Relaxed structures: SrPt3P

In SrPt3P, one Sr atom in 6 was replaced by K, Ba or La. All runs used one cell of 30 atoms, in which the atoms and the lattice relaxed.

SrPt3P (C2/m), relaxed in PBEsol (our DFT code):
{"group": "C2/m", "cell": {"a": 8.177, "b": 8.176, "c": 5.387, "beta": 90.02}, "sites": [["P", "4i", 0.2498, 0.5, 0.272], ["Pt", "2c", 0, 0, 0.5], ["Pt", "2d", 0, 0.5, 0.5], ["Pt", "4f", 0.25, 0.25, 0.5], ["Pt", "4i", 0.25, 0, 0.1421], ["Sr", "4g", 0, 0.25, 0]]}

SrPt3P (C2/m), relaxed in HSE12s (our DFT code) (doubtful: the cell's symmetry or starting geometry may have kept it from a lower structure):
{"group": "C2/m", "cell": {"a": 8.244, "b": 8.24, "c": 5.395, "beta": 90.04}, "sites": [["P", "4i", 0.2497, 0.5, 0.2818], ["Pt", "2c", 0, 0, 0.5], ["Pt", "2d", 0, 0.5, 0.5], ["Pt", "4f", 0.25, 0.25, 0.5], ["Pt", "4i", 0.25, 0, 0.1323], ["Sr", "4g", 0, 0.25, 0]]}

SrPt3P (C2/m), relaxed in HSE06 (our DFT code) (doubtful: the cell's symmetry or starting geometry may have kept it from a lower structure):
{"group": "C2/m", "cell": {"a": 8.248, "b": 8.245, "c": 5.404, "beta": 90.04}, "sites": [["P", "4i", 0.2497, 0.5, 0.2801], ["Pt", "2c", 0, 0, 0.5], ["Pt", "2d", 0, 0.5, 0.5], ["Pt", "4f", 0.25, 0.25, 0.5], ["Pt", "4i", 0.2499, 0, 0.1339], ["Sr", "4g", 0, 0.25, 0]]}

SrPt3P (C2/m), relaxed in rev-vdW-DF2 (CP2K):
{"group": "C2/m", "cell": {"a": 8.277, "b": 8.273, "c": 5.46, "beta": 90.01}, "sites": [["P", "4i", 0.2499, 0.5, 0.2699], ["Pt", "2c", 0, 0, 0.5], ["Pt", "2d", 0, 0.5, 0.5], ["Pt", "4f", 0.25, 0.25, 0.5], ["Pt", "4i", 0.2499, 0.5, 0.8567], ["Sr", "4g", 0, 0.2499, 0]]}

K substituting for Sr in SrPt3P (C2/m), 1 in 6, relaxed in r2SCAN (our DFT code) (doubtful: the cells may differ in a second way, such as a distortion that only some of them made, so their differences needn't come from the stated change):
30
Lattice="5.8596 0.0048 5.3852 0.0048 5.8596 5.3852 -5.8638 -5.8638 5.3845" pbc="T T T"
Pt -1.59 -1.595 2.698
P 2.939 -0.002 3.87
Pt 0.001 2.922 4.646
Sr 0.01 -0.003 5.31
Sr -2.937 -2.932 5.393
K 5.851 0.013 5.385
Sr 2.937 2.927 5.385
Pt -2.91 0 6.101
Pt 2.907 -0.001 6.104
P 0.003 -2.947 6.897
P -0.005 2.958 6.877
Pt -4.327 -4.329 8.088
Pt -1.54 -4.28 8.074
Pt -4.282 -1.534 8.072
Pt -1.423 -1.415 8.084
Pt 1.431 -1.43 8.077
Pt -1.43 1.43 8.077
Pt 1.416 1.424 8.071
Pt 4.281 1.541 8.081
Pt 1.535 4.282 8.082
Pt 4.33 4.327 8.067
P -2.957 0.006 9.278
P 2.947 -0.003 9.258
Pt 0.001 -2.906 10.051
Pt 0 2.911 10.054
Sr 0.004 -0.009 10.844
Sr 2.932 2.938 10.762
Pt -2.921 0 11.509
P 0.003 -2.938 12.285
Pt 1.596 1.59 13.457

K substituting for Sr in SrPt3P (C2/m), 1 in 6, relaxed in PBEsol (our DFT code):
30
Lattice="5.776 0 5.3861 0 5.776 5.3861 -5.7767 -5.7767 5.3867" pbc="T T T"
K 0 0 0
Pt -1.465 -1.464 2.702
P 2.9 -0.001 3.924
Pt 0 2.879 4.623
Sr -2.895 -2.893 5.387
Sr 0.006 0.004 5.373
Sr 2.889 2.887 5.386
Pt -2.885 0.001 6.147
Pt 2.88 0.002 6.15
P 0.001 2.905 6.849
P 0 -2.888 6.852
Pt -4.306 -4.314 8.09
Pt -1.46 -4.309 8.072
Pt -4.31 -1.469 8.071
Pt -1.444 -1.435 8.082
Pt 1.437 -1.438 8.079
Pt -1.444 1.443 8.079
Pt 1.435 1.443 8.077
Pt 4.308 1.46 8.087
Pt 1.468 4.309 8.088
Pt 4.313 4.305 8.069
P -2.905 -0.002 9.31
P 2.888 0 9.307
Pt -0.002 -2.881 10.009
Pt -0.001 2.885 10.012
Sr -0.005 -0.006 10.786
Sr 2.892 2.895 10.772
Pt -2.88 -0.001 11.536
P 0 -2.901 12.235
Pt 1.464 1.465 13.457

K substituting for Sr in SrPt3P (C2/m), 1 in 6, relaxed in HSE12s (our DFT code) (doubtful: the cells may differ in a second way, such as a distortion that only some of them made, so their differences needn't come from the stated change):
30
Lattice="5.8777 -0.0022 5.342 -0.0022 5.8777 5.342 -5.8733 -5.8733 5.3396" pbc="T T T"
Pt -1.675 -1.688 2.686
P 2.941 0 3.798
Pt 0.001 2.935 4.662
Sr 0.012 -0.007 5.255
K 5.86 0.015 5.342
Sr 2.943 2.933 5.342
Sr -2.946 -2.945 5.361
Pt -2.915 0.001 6.009
Pt 2.911 -0.004 6.03
P 0.011 -2.973 6.905
P -0.011 2.98 6.893
Pt -4.375 -4.364 8.027
Pt -1.596 -4.257 7.999
Pt -4.253 -1.584 8.01
Pt -1.436 -1.432 8.01
Pt 1.392 -1.39 8.012
Pt -1.385 1.387 8.012
Pt 1.434 1.438 8.013
Pt 4.259 1.598 8.024
Pt 1.587 4.255 8.014
Pt 4.366 4.377 7.996
P -2.978 0.013 9.13
P 2.975 -0.009 9.119
Pt 0.006 -2.908 9.993
Pt 0.001 2.917 10.015
Sr 2.947 2.948 10.663
Sr 0.009 -0.01 10.768
Pt -2.932 0.001 11.362
P 0.002 -2.939 12.226
Pt 1.69 1.677 13.337

K substituting for Sr in SrPt3P (C2/m), 1 in 6, relaxed in HSE06 (our DFT code) (doubtful: the cells may differ in a second way, such as a distortion that only some of them made, so their differences needn't come from the stated change):
30
Lattice="5.8777 -0.0029 5.3538 -0.0029 5.8777 5.3538 -5.8731 -5.8731 5.352" pbc="T T T"
Pt -1.679 -1.688 2.693
P 2.944 -0.002 3.821
Pt 0.002 2.935 4.665
Sr 0.012 -0.007 5.269
Sr -2.947 -2.945 5.374
K 5.86 0.015 5.354
Sr 2.943 2.932 5.354
Pt -2.916 0.002 6.034
Pt 2.911 -0.004 6.057
P 0.008 -2.975 6.908
P -0.009 2.986 6.901
Pt -4.379 -4.371 8.046
Pt -1.597 -4.262 8.015
Pt -4.259 -1.588 8.028
Pt -1.437 -1.432 8.027
Pt 1.393 -1.391 8.03
Pt -1.385 1.387 8.03
Pt 1.434 1.439 8.032
Pt 4.264 1.599 8.044
Pt 1.589 4.261 8.031
Pt 4.373 4.38 8.014
P -2.985 0.011 9.159
P 2.977 -0.007 9.152
Pt 0.006 -2.909 10.002
Pt 0 2.918 10.025
Sr 2.947 2.948 10.686
Sr 0.008 -0.011 10.791
Pt -2.933 0 11.395
P 0.003 -2.942 12.239
Pt 1.69 1.68 13.366

Ba substituting for Sr in SrPt3P (C2/m), 1 in 6, relaxed in r2SCAN (our DFT code) (doubtful: the cells may differ in a second way, such as a distortion that only some of them made, so their differences needn't come from the stated change):
30
Lattice="5.9058 0.0026 5.3691 0.0026 5.9058 5.3691 -5.9113 -5.9113 5.3722" pbc="T T T"
Pt -1.613 -1.625 2.684
P 2.913 -0.002 3.816
Pt -0.004 2.916 4.622
Sr -0.01 -0.026 5.278
Sr -2.946 -2.942 5.375
Ba 5.889 0.019 5.369
Sr 2.958 2.95 5.369
Pt -2.926 0.002 6.082
Pt 2.889 -0.009 6.07
P 0.012 -2.976 6.892
P -0.013 2.937 6.866
Pt 1.417 1.407 8.044
Pt 4.305 4.325 8.048
Pt -4.328 -4.308 8.062
Pt -1.56 -4.286 8.055
Pt -4.278 -1.538 8.055
Pt 1.45 -1.453 8.055
Pt -1.41 -1.42 8.067
Pt -1.445 1.442 8.055
Pt 4.283 1.558 8.055
Pt 1.535 4.275 8.056
P -2.939 0.01 9.244
P 2.973 -0.015 9.219
Pt 0.006 -2.892 10.04
Pt -0.004 2.923 10.028
Sr 2.939 2.943 10.735
Sr 0.023 0.007 10.833
Pt -2.919 0.001 11.488
P -0.001 -2.916 12.294
Pt 1.622 1.61 13.426

Ba substituting for Sr in SrPt3P (C2/m), 1 in 6, relaxed in PBEsol (our DFT code):
30
Lattice="5.8204 0.0012 5.3726 0.0012 5.8204 5.3726 -5.8235 -5.8235 5.3746" pbc="T T T"
Pt -1.539 -1.538 2.692
P 2.879 -0.001 3.878
Pt 0 2.875 4.604
Sr -0.01 -0.018 5.325
Sr -2.908 -2.905 5.374
Ba 5.812 0.009 5.373
Sr 2.915 2.906 5.373
Pt -2.898 0.001 6.127
Pt 2.863 -0.005 6.124
P -0.005 2.898 6.846
P 0.004 -2.925 6.851
Pt -4.303 -4.297 8.065
Pt -1.507 -4.285 8.056
Pt -4.273 -1.507 8.058
Pt -1.428 -1.433 8.061
Pt 1.439 -1.44 8.06
Pt -1.451 1.449 8.06
Pt 1.431 1.426 8.059
Pt 4.283 1.506 8.064
Pt 1.505 4.272 8.062
Pt 4.296 4.301 8.055
P -2.9 0.003 9.274
P 2.923 -0.006 9.269
Pt 0.003 -2.865 9.995
Pt -0.003 2.897 9.993
Sr 2.903 2.906 10.746
Sr 0.016 0.008 10.795
Pt -2.877 -0.001 11.516
P -0.001 -2.881 12.242
Pt 1.536 1.537 13.428

Ba substituting for Sr in SrPt3P (C2/m), 1 in 6, relaxed in HSE12s (our DFT code) (doubtful: the cells may differ in a second way, such as a distortion that only some of them made, so their differences needn't come from the stated change):
30
Lattice="5.914 0.0024 5.3342 0.0024 5.914 5.3342 -5.9168 -5.9168 5.3345" pbc="T T T"
Pt -1.646 -1.665 2.663
P 2.922 -0.002 3.739
Pt -0.004 2.93 4.613
Sr -0.005 -0.027 5.222
Sr -2.946 -2.942 5.346
Ba 5.893 0.023 5.334
Sr 2.962 2.954 5.334
Pt -2.92 0.005 6.008
Pt 2.896 -0.011 5.994
P 0.021 -2.978 6.893
P -0.017 2.94 6.856
Pt -4.329 -4.304 8.008
Pt -1.574 -4.26 8.01
Pt -4.258 -1.542 8.001
Pt -1.391 -1.4 8.016
Pt 1.433 -1.434 8.001
Pt -1.423 1.423 8.001
Pt 1.4 1.391 7.987
Pt 4.259 1.573 7.993
Pt 1.541 4.257 8.002
Pt 4.304 4.328 7.994
P -2.94 0.016 9.147
P 2.978 -0.022 9.11
Pt 0.01 -2.896 10.009
Pt -0.005 2.92 9.995
Sr 2.942 2.946 10.657
Sr 0.027 0.004 10.781
Pt -2.931 0.003 11.39
P 0.002 -2.922 12.264
Pt 1.665 1.645 13.34

Ba substituting for Sr in SrPt3P (C2/m), 1 in 6, relaxed in HSE06 (our DFT code) (doubtful: the cells may differ in a second way, such as a distortion that only some of them made, so their differences needn't come from the stated change):
30
Lattice="5.9041 0.0022 5.3588 0.0022 5.9041 5.3588 -5.9067 -5.9067 5.3592" pbc="T T T"
Pt -1.626 -1.64 2.676
P 2.918 -0.002 3.779
Pt -0.002 2.921 4.63
Sr -0.006 -0.026 5.263
Sr -2.944 -2.938 5.368
Ba 5.886 0.021 5.359
Sr 2.958 2.948 5.359
Pt -2.92 0.006 6.047
Pt 2.892 -0.009 6.036
P 0.016 -2.974 6.905
P -0.014 2.94 6.877
Pt -4.323 -4.303 8.043
Pt -1.563 -4.271 8.041
Pt -4.266 -1.537 8.039
Pt 1.45 -1.45 8.038
Pt -1.44 1.44 8.038
Pt 1.411 1.402 8.027
Pt 4.271 1.563 8.035
Pt 1.536 4.266 8.038
Pt 4.302 4.322 8.034
Pt -1.403 -1.411 8.05
P -2.94 0.014 9.199
P 2.973 -0.017 9.171
Pt 0.009 -2.893 10.041
Pt -0.006 2.92 10.03
Sr 2.938 2.943 10.709
Sr 0.026 0.006 10.813
Pt -2.922 0.001 11.447
P 0.002 -2.918 12.298
Pt 1.64 1.626 13.401

Ba substituting for Sr in SrPt3P (C2/m), 1 in 6, relaxed in rev-vdW-DF2 (CP2K):
30
Lattice="5.9074 0.0018 5.4292 0.0018 5.9074 5.4292 -5.9135 -5.9135 5.4339" pbc="T T T"
Pt -1.587 -1.59 2.716
P 2.915 -0.004 3.916
Pt -0.002 2.899 4.641
Sr -2.951 -2.948 5.436
Sr -0.018 -0.028 5.361
Ba 5.896 0.013 5.429
Sr 2.959 2.95 5.429
Pt -2.937 0.002 6.195
Pt 2.88 -0.008 6.188
P 0.005 -2.975 6.923
P -0.01 2.936 6.907
Pt -4.353 -4.346 8.149
Pt -1.542 -4.325 8.147
Pt -4.314 -1.533 8.15
Pt 1.451 -1.455 8.146
Pt -1.432 -1.438 8.148
Pt 1.434 1.428 8.145
Pt -1.459 1.455 8.146
Pt 4.32 1.538 8.146
Pt 1.529 4.31 8.143
Pt 4.342 4.349 8.143
P -2.941 0.005 9.386
P 2.971 -0.01 9.369
Pt 0.004 -2.884 10.105
Pt -0.006 2.933 10.097
Sr 0.024 0.014 10.931
Sr 2.943 2.947 10.856
Pt -2.903 -0.002 11.652
P -0.001 -2.919 12.377
Pt 1.585 1.583 13.576

La substituting for Sr in SrPt3P (C2/m), 1 in 6, relaxed in r2SCAN (our DFT code) (doubtful: the cells may differ in a second way, such as a distortion that only some of them made, so their differences needn't come from the stated change):
30
Lattice="5.8532 0.0024 5.4106 0.0024 5.8532 5.4106 -5.851 -5.851 5.4059" pbc="T T T"
Pt -1.425 -1.42 2.704
Pt 1.401 1.429 2.71
P 2.913 0.004 3.899
Pt -0.001 2.975 4.674
Sr -2.915 -2.92 5.405
Sr 0.011 0.006 5.414
La 5.847 0.008 5.411
Sr 2.926 2.929 5.411
Pt 2.969 -0.002 6.145
Pt -2.921 -0.002 6.153
P 0.004 -2.927 6.901
P 0.007 2.917 6.924
Pt -1.429 -4.421 8.103
Pt 1.46 -1.455 8.114
Pt -4.454 -1.386 8.114
Pt -1.396 -1.428 8.118
Pt -1.386 1.39 8.114
Pt 1.432 1.4 8.109
Pt 4.425 1.433 8.125
Pt 1.39 4.458 8.113
P -2.913 -0.002 9.303
P 2.931 0.001 9.326
Pt 0.007 -2.964 10.082
Pt 0.007 2.925 10.074
Sr -0.002 -0.006 10.813
Sr 2.924 2.919 10.822
Pt -2.971 0.006 11.553
P 0 -2.909 12.329
Pt -1.424 -1.397 13.517
Pt 1.425 1.429 13.523

La substituting for Sr in SrPt3P (C2/m), 1 in 6, relaxed in PBEsol (our DFT code):
30
Lattice="5.7785 0.0025 5.4049 0.0025 5.7785 5.4049 -5.7774 -5.7774 5.4012" pbc="T T T"
Pt -1.426 -1.426 2.701
Pt 1.414 1.43 2.703
P 2.877 0.003 3.931
Pt -0.001 2.929 4.637
Sr -2.881 -2.884 5.4
Sr 0.009 0.006 5.414
La 5.777 0.004 5.405
Sr 2.889 2.892 5.405
Pt -2.886 -0.002 6.174
Pt 2.928 0 6.172
P 0.003 -2.889 6.867
P 0.004 2.88 6.88
Pt -1.431 -4.349 8.101
Pt -4.36 -1.412 8.107
Pt -1.426 -1.442 8.107
Pt 1.451 -1.447 8.106
Pt -1.422 1.425 8.106
Pt 1.445 1.43 8.104
Pt 4.353 1.435 8.11
Pt 1.415 4.363 8.104
P -2.876 -0.001 9.331
P 2.892 0.001 9.344
Pt 0.003 -2.924 10.039
Pt 0.006 2.889 10.037
Sr -0.002 -0.005 10.797
Sr 2.887 2.885 10.812
Pt -2.926 0.004 11.574
P 0.001 -2.873 12.28
Pt -1.427 -1.41 13.508
Pt 1.43 1.429 13.51

La substituting for Sr in SrPt3P (C2/m), 1 in 6, relaxed in HSE12s (our DFT code) (doubtful: the cells may differ in a second way, such as a distortion that only some of them made, so their differences needn't come from the stated change):
30
Lattice="5.858 0.0045 5.3763 0.0045 5.858 5.3763 -5.8546 -5.8546 5.3679" pbc="T T T"
Pt -1.414 -1.404 2.681
Pt 1.399 1.423 2.69
P 2.919 0.005 3.838
Pt 0 2.972 4.667
Sr -2.915 -2.92 5.365
Sr 0.01 0.006 5.377
La 5.851 0.011 5.376
Sr 2.93 2.933 5.376
Pt -2.922 -0.002 6.089
Pt 2.964 0 6.082
P 0.004 -2.927 6.892
P 0.009 2.927 6.916
Pt -1.415 -4.436 8.051
Pt -4.467 -1.377 8.062
Pt -1.38 -1.412 8.066
Pt 1.45 -1.443 8.06
Pt -1.371 1.379 8.06
Pt 1.42 1.387 8.055
Pt 4.443 1.423 8.069
Pt 1.384 4.475 8.058
P -2.919 -0.001 9.205
P 2.934 0.004 9.229
Pt 0.008 -2.956 10.038
Pt 0.01 2.93 10.032
Sr 0.002 -0.002 10.743
Sr 2.928 2.923 10.755
Pt -2.964 0.008 11.453
P 0.003 -2.911 12.282
Pt -1.415 -1.391 13.43
Pt 1.412 1.421 13.44

La substituting for Sr in SrPt3P (C2/m), 1 in 6, relaxed in HSE06 (our DFT code) (doubtful: the cells may differ in a second way, such as a distortion that only some of them made, so their differences needn't come from the stated change):
30
Lattice="5.8591 0.0047 5.388 0.0047 5.8591 5.388 -5.8567 -5.8567 5.3805" pbc="T T T"
Pt -1.413 -1.404 2.688
Pt 1.401 1.423 2.696
P 2.92 0.005 3.855
Pt 0 2.975 4.671
Sr -2.917 -2.921 5.376
Sr 0.011 0.007 5.39
La 5.853 0.011 5.388
Sr 2.93 2.934 5.388
Pt -2.923 -0.002 6.11
Pt 2.968 0 6.103
P 0.003 -2.928 6.899
P 0.008 2.928 6.923
Pt -1.416 -4.438 8.069
Pt -4.466 -1.381 8.08
Pt -1.382 -1.413 8.083
Pt 1.446 -1.439 8.078
Pt -1.372 1.379 8.078
Pt 1.42 1.389 8.073
Pt 4.445 1.423 8.088
Pt 1.388 4.474 8.077
P -2.92 -0.001 9.234
P 2.935 0.004 9.258
Pt 0.009 2.93 10.047
Pt 0.007 -2.961 10.053
Sr 0 -0.004 10.767
Sr 2.928 2.924 10.78
Pt -2.968 0.007 11.486
P 0.002 -2.913 12.301
Pt -1.416 -1.393 13.46
Pt 1.411 1.42 13.469
